Relaxed surfaces of La5IrS4 (I4/m)

Miller indices refer to the conventional cell with roughly a = 9.3 Å, c = 5.9 Å. A slab's termination, or an adsorbate's site, needn't be the most stable one. Unless it was free, the lattice is the bulk crystal's, which may come from another functional.

A (001) slab (4 Ir, 20 La and 16 S atoms), relaxed in r2SCAN:
40
Lattice="9.3413 0 0 0 9.3413 0 0 0 24.6521" pbc="T T F"
S 6.507 0.896 7.796
S 0.896 2.834 7.796
S 8.446 6.507 7.796
S 2.834 8.446 7.796
La 3.782 2.019 7.912
La 7.323 3.782 7.912
Ir 4.671 4.671 7.862
La 2.019 5.559 7.912
La 5.559 7.323 7.912
La 0 0 7.988
Ir 0 0 10.773
La 6.603 0.911 10.837
S 3.767 1.839 10.81
La 0.911 2.738 10.837
S 7.502 3.767 10.81
S 1.839 5.574 10.81
La 8.43 6.603 10.837
S 5.574 7.502 10.81
La 2.738 8.43 10.837
La 4.671 4.671 10.876
La 0 0 13.777
S 6.51 0.903 13.842
La 3.759 1.932 13.815
S 0.903 2.832 13.842
La 7.409 3.759 13.815
La 1.932 5.582 13.815
S 8.438 6.51 13.842
La 5.582 7.409 13.815
S 2.832 8.438 13.842
Ir 4.671 4.671 13.879
La 6.689 0.888 16.74
La 0.888 2.652 16.74
La 4.671 4.671 16.664
La 8.453 6.689 16.74
La 2.652 8.453 16.74
Ir 0 0 16.79
S 3.775 1.836 16.857
S 7.505 3.775 16.857
S 1.836 5.566 16.857
S 5.566 7.505 16.857

A (310) slab (4 Ir, 20 La and 16 S atoms), relaxed in r2SCAN:
40
Lattice="6.0081 0 0 3.004 14.7699 0 0 0 24.6893" pbc="T T F"
S 6.008 0.026 7.832
S 3.004 2.973 7.849
La 6.008 3.224 7.928
La 3.004 5.932 7.942
Ir 6.008 5.919 7.936
S 3.004 8.881 7.902
S 6.008 11.759 7.869
La 6.008 8.694 7.968
La 3.004 11.799 8.077
La 6.008 14.75 8.22
La 0 0.002 10.835
S 6.008 2.995 10.816
S 6.008 8.862 10.834
Ir 3.004 0.011 10.859
La 3.004 2.923 10.87
S 3.004 5.877 10.868
La 6.008 5.918 10.868
S 3.004 11.786 10.86
La 6.008 11.808 10.874
La 3.004 8.857 10.97
La 3.004 0.005 13.719
La 6.008 2.944 13.821
S 3.004 2.985 13.821
La 3.004 5.939 13.819
Ir 3.004 8.85 13.831
La 3.004 11.823 13.815
S 6.008 11.846 13.829
S 0 -0.001 13.855
S 6.008 5.867 13.873
La 6.008 8.859 13.855
La 3.004 8.882 16.47
La 6.008 11.833 16.613
La 6.008 0.168 16.722
La 3.004 2.93 16.747
Ir 6.008 2.943 16.753
La 6.008 5.638 16.761
S 3.004 5.889 16.841
S 3.004 11.873 16.821
S 6.008 14.751 16.787
S 6.008 8.836 16.857

A (110) slab (2 Ir, 10 La and 8 S atoms), relaxed in r2SCAN:
20
Lattice="6.0081 0 0 3.004 6.6053 0 0 0 27.5396" pbc="T T F"
S 6.008 1.565 7.811
La 3.004 1.376 8.037
S 3.004 3.96 9.094
La 6.008 4.036 9.313
Ir 3.004 0.031 10.359
La 6.008 0.017 10.364
La 3.004 2.586 11.795
S 6.008 2.654 11.809
S 3.004 5.26 13.077
La 6.008 5.307 13.11
La 6.008 1.298 14.43
S 3.004 1.345 14.462
La 3.004 4.02 15.744
S 6.008 3.951 15.73
Ir 3.004 6.575 17.18
La 6.008 6.589 17.176
La 6.008 2.569 18.227
S 3.004 2.645 18.445
La 3.004 5.229 19.502
S 6.008 5.04 19.729

A (100) slab (3 Ir, 15 La and 12 S atoms), relaxed in r2SCAN with the first 10 atoms held:
30
Lattice="6.0081 0 0 0 9.3413 0 0 0 28.735" pbc="T T F"
S 3.004 3.77 12.491
La 0 3.76 12.622
La 3.004 0.911 13.374
S 0 0.901 13.506
La 0 7.382 14.423
S 3.004 7.514 14.433
Ir 0 4.671 15.334
La 3.004 4.671 15.334
S 3.004 1.828 16.234
La 0 1.959 16.244
S 0 8.245 7.813
La 3.004 8.343 8.135
S 3.004 5.556 8.746
La 0 5.626 8.967
S 0 2.871 9.716
La 3.004 2.829 9.826
La 0 0.044 10.572
Ir 3.004 0.042 10.557
S 0 6.537 11.609
La 3.004 6.58 11.591
S 0 8.433 17.2
La 3.004 8.407 17.209
La 0 5.553 18.094
S 3.004 5.607 18.314
La 3.004 2.677 19.003
S 0 2.827 19.12
La 0 0.068 19.99
Ir 3.004 0.069 19.997
S 0 6.688 20.869
La 3.004 7.066 20.868
